Relaxed structures: SrB2PtO6

In SrB2PtO6, one B atom in 8 was replaced by Co, Ga or In. All runs used one cell of 40 atoms, in which the atoms and the lattice relaxed.

SrB2PtO6 (R-3), relaxed in r2SCAN+rVV10:
{"group": "R-3", "cell": {"a": 4.851, "c": 16.784}, "sites": [["B", "6c", 0, 0, 0.2303], ["O", "18f", 0.0336, 0.6293, 0.9026], ["Pt", "3b", 0, 0, 0.5], ["Sr", "3a", 0, 0, 0]]}

Co substituting for B in SrB2PtO6 (R-3), 1 in 8, spin-polarized, relaxed in HSE06 (doubtful: two programs disagree under PBEsol):
{"group": "R3", "cell": {"a": 9.779, "c": 16.878}, "sites": [["B", "3a", 0, 0, 0.7604], ["B", "9b", 0.0018, 0.507, 0.7751], ["B", "9b", 0.1666, 0.8328, 0.5616], ["Co", "3a", 0, 0, 0.1954], ["O", "9b", 0.0121, 0.6996, 0.0991], ["O", "9b", 0.0186, 0.1491, 0.7565], ["O", "9b", 0.0232, 0.1954, 0.1103], ["O", "9b", 0.0355, 0.8495, 0.5667], ["O", "9b", 0.04, 0.355, 0.5696], ["O", "9b", 0.1575, 0.6878, 0.564], ["O", "9b", 0.1841, 0.1358, 0.2454], ["O", "9b", 0.1859, 0.4778, 0.1015], ["Pt", "3a", 0, 0, 0.5011], ["Pt", "9b", 0.0106, 0.504, 0.5005], ["Sr", "3a", 0, 0, 0.9955], ["Sr", "9b", 0.0112, 0.504, 0.9991]]}

Co substituting for B in SrB2PtO6 (R-3), 1 in 8, spin-polarized, relaxed in PBEsol (doubtful: two programs disagree under PBEsol):
{"group": "R3", "cell": {"a": 9.79, "c": 16.729}, "sites": [["B", "3a", 0, 0, 0.7597], ["B", "9b", 0.0009, 0.5068, 0.7749], ["B", "9b", 0.1651, 0.8316, 0.5615], ["Co", "3a", 0, 0, 0.1965], ["O", "9b", 0.0123, 0.6972, 0.099], ["O", "9b", 0.0169, 0.149, 0.7555], ["O", "9b", 0.0241, 0.1954, 0.1092], ["O", "9b", 0.0321, 0.8456, 0.5672], ["O", "9b", 0.0385, 0.3513, 0.5693], ["O", "9b", 0.1594, 0.6876, 0.5643], ["O", "9b", 0.1846, 0.4784, 0.1011], ["O", "9b", 0.185, 0.1329, 0.2474], ["Pt", "3a", 0, 0, 0.5015], ["Pt", "9b", 0.0103, 0.503, 0.5003], ["Sr", "3a", 0, 0, 0.9971], ["Sr", "9b", 0.0131, 0.5042, 0.9988]]}

Co substituting for B in SrB2PtO6 (R-3), 1 in 8, spin-polarized, relaxed in r2SCAN (doubtful: two programs disagree under PBEsol):
{"group": "R3", "cell": {"a": 9.808, "c": 16.843}, "sites": [["B", "3a", 0, 0, 0.7593], ["B", "9b", 0.0015, 0.5073, 0.7747], ["B", "9b", 0.1655, 0.8317, 0.5619], ["Co", "3a", 0, 0, 0.1961], ["O", "9b", 0.0123, 0.6984, 0.0987], ["O", "9b", 0.0175, 0.1486, 0.7555], ["O", "9b", 0.0246, 0.1956, 0.1098], ["O", "9b", 0.0335, 0.8465, 0.5671], ["O", "9b", 0.0397, 0.3526, 0.5697], ["O", "9b", 0.1589, 0.688, 0.5643], ["O", "9b", 0.1847, 0.1328, 0.2468], ["O", "9b", 0.1852, 0.4774, 0.1012], ["Pt", "3a", 0, 0, 0.5015], ["Pt", "9b", 0.0108, 0.5033, 0.5004], ["Sr", "3a", 0, 0, 0.9968], ["Sr", "9b", 0.0129, 0.5042, 0.9989]]}

Co substituting for B in SrB2PtO6 (R-3), 1 in 8, spin-polarized, relaxed in r2SCAN+rVV10:
{"group": "R3", "cell": {"a": 9.785, "c": 16.721}, "sites": [["B", "3a", 0, 0, 0.7585], ["B", "9b", 0.0014, 0.5078, 0.7745], ["B", "9b", 0.1649, 0.8311, 0.5621], ["Co", "3a", 0, 0, 0.1965], ["O", "9b", 0.0116, 0.6975, 0.0983], ["O", "9b", 0.0173, 0.1488, 0.7547], ["O", "9b", 0.0251, 0.1952, 0.1098], ["O", "9b", 0.0323, 0.8453, 0.5675], ["O", "9b", 0.0395, 0.3517, 0.5697], ["O", "9b", 0.1594, 0.6876, 0.5642], ["O", "9b", 0.1852, 0.4776, 0.1011], ["O", "9b", 0.1853, 0.1316, 0.2477], ["Pt", "3a", 0, 0, 0.5017], ["Pt", "9b", 0.0109, 0.5028, 0.5003], ["Sr", "3a", 0, 0, 0.9971], ["Sr", "9b", 0.0142, 0.5044, 0.9988]]}

Ga substituting for B in SrB2PtO6 (R-3), 1 in 8, relaxed in HSE06:
{"group": "R3", "cell": {"a": 9.775, "c": 16.935}, "sites": [["B", "3a", 0, 0, 0.7606], ["B", "9b", 0.0039, 0.5081, 0.7757], ["B", "9b", 0.1656, 0.334, 0.5612], ["Ga", "3a", 0, 0, 0.1967], ["O", "9b", 0.0119, 0.7, 0.0988], ["O", "9b", 0.0187, 0.1492, 0.7567], ["O", "9b", 0.0222, 0.1912, 0.112], ["O", "9b", 0.0371, 0.851, 0.5659], ["O", "9b", 0.0391, 0.3561, 0.5704], ["O", "9b", 0.1593, 0.6893, 0.5631], ["O", "9b", 0.1836, 0.4752, 0.1019], ["O", "9b", 0.1845, 0.1435, 0.2437], ["Pt", "3a", 0, 0, 0.5004], ["Pt", "9b", 0.011, 0.5052, 0.5006], ["Sr", "3a", 0, 0, 0.994], ["Sr", "9b", 0.0081, 0.5035, 0.9994]]}

Ga substituting for B in SrB2PtO6 (R-3), 1 in 8, relaxed in PBEsol:
{"group": "R3", "cell": {"a": 9.787, "c": 16.807}, "sites": [["B", "3a", 0, 0, 0.76], ["B", "9b", 0.0034, 0.5084, 0.7759], ["B", "9b", 0.1666, 0.3338, 0.5611], ["Ga", "3a", 0, 0, 0.1967], ["O", "9b", 0.0119, 0.6978, 0.0986], ["O", "9b", 0.0166, 0.1488, 0.7558], ["O", "9b", 0.0227, 0.1904, 0.1112], ["O", "9b", 0.034, 0.8474, 0.5663], ["O", "9b", 0.0379, 0.3535, 0.5704], ["O", "9b", 0.1614, 0.6892, 0.5631], ["O", "9b", 0.1818, 0.475, 0.102], ["O", "9b", 0.1852, 0.1424, 0.2454], ["Pt", "3a", 0, 0, 0.5008], ["Pt", "9b", 0.0112, 0.5044, 0.5003], ["Sr", "3a", 0, 0, 0.9945], ["Sr", "9b", 0.0101, 0.5035, 0.9992]]}

Ga substituting for B in SrB2PtO6 (R-3), 1 in 8, relaxed in r2SCAN:
{"group": "R3", "cell": {"a": 9.799, "c": 16.923}, "sites": [["B", "3a", 0, 0, 0.7597], ["B", "9b", 0.0039, 0.5088, 0.7755], ["B", "9b", 0.1665, 0.334, 0.5615], ["Ga", "3a", 0, 0, 0.1965], ["O", "9b", 0.0118, 0.6988, 0.0984], ["O", "9b", 0.0173, 0.1485, 0.7558], ["O", "9b", 0.0235, 0.1905, 0.1118], ["O", "9b", 0.0352, 0.8482, 0.5663], ["O", "9b", 0.0389, 0.3543, 0.5707], ["O", "9b", 0.1606, 0.6895, 0.5632], ["O", "9b", 0.1823, 0.4742, 0.1018], ["O", "9b", 0.1844, 0.1413, 0.2448], ["Pt", "3a", 0, 0, 0.5007], ["Pt", "9b", 0.0113, 0.5045, 0.5005], ["Sr", "3a", 0, 0, 0.9947], ["Sr", "9b", 0.01, 0.5037, 0.9993]]}

Ga substituting for B in SrB2PtO6 (R-3), 1 in 8, relaxed in r2SCAN+rVV10:
{"group": "R3", "cell": {"a": 9.779, "c": 16.794}, "sites": [["B", "3a", 0, 0, 0.7589], ["B", "9b", 0.0038, 0.5092, 0.7752], ["B", "9b", 0.1669, 0.8329, 0.5618], ["Ga", "3a", 0, 0, 0.1964], ["O", "9b", 0.0112, 0.6982, 0.098], ["O", "9b", 0.017, 0.1487, 0.7551], ["O", "9b", 0.0238, 0.1902, 0.1116], ["O", "9b", 0.0341, 0.8471, 0.5666], ["O", "9b", 0.039, 0.3538, 0.571], ["O", "9b", 0.1611, 0.6891, 0.5632], ["O", "9b", 0.1822, 0.4743, 0.1019], ["O", "9b", 0.1848, 0.14, 0.2456], ["Pt", "3a", 0, 0, 0.501], ["Pt", "9b", 0.0114, 0.504, 0.5004], ["Sr", "3a", 0, 0, 0.9949], ["Sr", "9b", 0.0113, 0.5038, 0.9992]]}

In substituting for B in SrB2PtO6 (R-3), 1 in 8, relaxed in HSE06:
{"group": "R3", "cell": {"a": 9.835, "c": 16.983}, "sites": [["B", "3a", 0, 0, 0.7585], ["B", "9b", 0, 0.4987, 0.2272], ["B", "9b", 0.0007, 0.5063, 0.7758], ["In", "3a", 0, 0, 0.1925], ["O", "9b", 0.0134, 0.7001, 0.1004], ["O", "9b", 0.0216, 0.1496, 0.7545], ["O", "9b", 0.0222, 0.1966, 0.1105], ["O", "9b", 0.0377, 0.8512, 0.5664], ["O", "9b", 0.0401, 0.356, 0.5691], ["O", "9b", 0.1623, 0.6916, 0.5613], ["O", "9b", 0.1826, 0.7156, 0.9165], ["O", "9b", 0.1855, 0.4776, 0.1027], ["Pt", "3a", 0, 0, 0.5013], ["Pt", "9b", 0.0146, 0.5076, 0.501], ["Sr", "3a", 0, 0, 0.9911], ["Sr", "9b", 0.0071, 0.5017, 0]]}

In substituting for B in SrB2PtO6 (R-3), 1 in 8, relaxed in PBEsol:
{"group": "R3", "cell": {"a": 9.843, "c": 16.843}, "sites": [["B", "3a", 0, 0, 0.7577], ["B", "9b", 0.0001, 0.5067, 0.7757], ["B", "9b", 0.0004, 0.5004, 0.2271], ["In", "3a", 0, 0, 0.1933], ["O", "9b", 0.0132, 0.6976, 0.1002], ["O", "9b", 0.0194, 0.1493, 0.7536], ["O", "9b", 0.0228, 0.1961, 0.1093], ["O", "9b", 0.0342, 0.8473, 0.5669], ["O", "9b", 0.039, 0.3529, 0.5689], ["O", "9b", 0.164, 0.6913, 0.5615], ["O", "9b", 0.1839, 0.4777, 0.1027], ["O", "9b", 0.1843, 0.7186, 0.9187], ["Pt", "3a", 0, 0, 0.5018], ["Pt", "9b", 0.0147, 0.5065, 0.5006], ["Sr", "3a", 0, 0, 0.9918], ["Sr", "9b", 0.0096, 0.5014, 0.9998]]}

In substituting for B in SrB2PtO6 (R-3), 1 in 8, relaxed in r2SCAN:
{"group": "R3", "cell": {"a": 9.859, "c": 16.962}, "sites": [["B", "3a", 0, 0, 0.7575], ["B", "9b", 0.0002, 0.5, 0.2275], ["B", "9b", 0.0004, 0.507, 0.7754], ["In", "3a", 0, 0, 0.1924], ["O", "9b", 0.0133, 0.6986, 0.1], ["O", "9b", 0.0203, 0.149, 0.7536], ["O", "9b", 0.0236, 0.1964, 0.1098], ["O", "9b", 0.0355, 0.8481, 0.5669], ["O", "9b", 0.0399, 0.3537, 0.5692], ["O", "9b", 0.1635, 0.6917, 0.5615], ["O", "9b", 0.1845, 0.477, 0.1026], ["O", "9b", 0.1853, 0.7186, 0.918], ["Pt", "3a", 0, 0, 0.5018], ["Pt", "9b", 0.0148, 0.5067, 0.5009], ["Sr", "3a", 0, 0, 0.992], ["Sr", "9b", 0.0094, 0.5015, 0.9999]]}

In substituting for B in SrB2PtO6 (R-3), 1 in 8, relaxed in r2SCAN+rVV10:
{"group": "R3", "cell": {"a": 9.833, "c": 16.842}, "sites": [["B", "3a", 0, 0, 0.7565], ["B", "9b", 0.0001, 0.5072, 0.7752], ["B", "9b", 0.0002, 0.5008, 0.2277], ["In", "3a", 0, 0, 0.1928], ["O", "9b", 0.0129, 0.6976, 0.0999], ["O", "9b", 0.0205, 0.1494, 0.7527], ["O", "9b", 0.0239, 0.1962, 0.1095], ["O", "9b", 0.0341, 0.8467, 0.5674], ["O", "9b", 0.0397, 0.3527, 0.5692], ["O", "9b", 0.1642, 0.6914, 0.5613], ["O", "9b", 0.1844, 0.4774, 0.1027], ["O", "9b", 0.1868, 0.7209, 0.9191], ["Pt", "3a", 0, 0, 0.5022], ["Pt", "9b", 0.015, 0.5061, 0.5007], ["Sr", "3a", 0, 0, 0.9924], ["Sr", "9b", 0.0106, 0.5015, 0.9998]]}
